Relaxed crystal structures

Dy2ZrN3 (P-3m1), relaxed in r2SCAN:
{"group": "P-3m1", "cell": {"a": 3.362, "c": 8.315}, "sites": [["Dy", "2d", "1/3", "2/3", 0.3309], ["Zr", "1a", 0, 0, 0], ["N", "1b", 0, 0, 0.5], ["N", "2d", "1/3", "2/3", 0.8489]]}

TmZr5 (P-62m), relaxed in r2SCAN:
{"group": "P-62m", "cell": {"a": 5.707, "c": 5.167}, "sites": [["Tm", "1a", 0, 0, 0], ["Zr", "2c", "1/3", "2/3", 0], ["Zr", "3g", 0.3468, 0, 0.5]]}

DyNi2B2 (C2/c), relaxed in r2SCAN:
{"group": "C2/c", "cell": {"a": 8.361, "b": 5.254, "c": 6.798, "beta": 126.92}, "sites": [["Dy", "4e", 0, 0.1196, 0.25], ["Ni", "8f", 0.1253, 0.4054, 0.7002], ["B", "8f", 0.1707, 0.326, 0.0259]]}

Nb2Sn (I4/mmm), relaxed in r2SCAN:
{"group": "I4/mmm", "cell": {"a": 3.551, "c": 9.108}, "sites": [["Nb", "4e", 0, 0, 0.3263], ["Sn", "2a", 0, 0, 0]]}

Nb2Sn (P63/mmc), relaxed in r2SCAN:
{"group": "P6_3/mmc", "cell": {"a": 4.832, "c": 5.657}, "sites": [["Nb", "2a", 0, 0, 0], ["Nb", "2d", "1/3", "2/3", 0.75], ["Sn", "2c", "1/3", "2/3", 0.25]]}
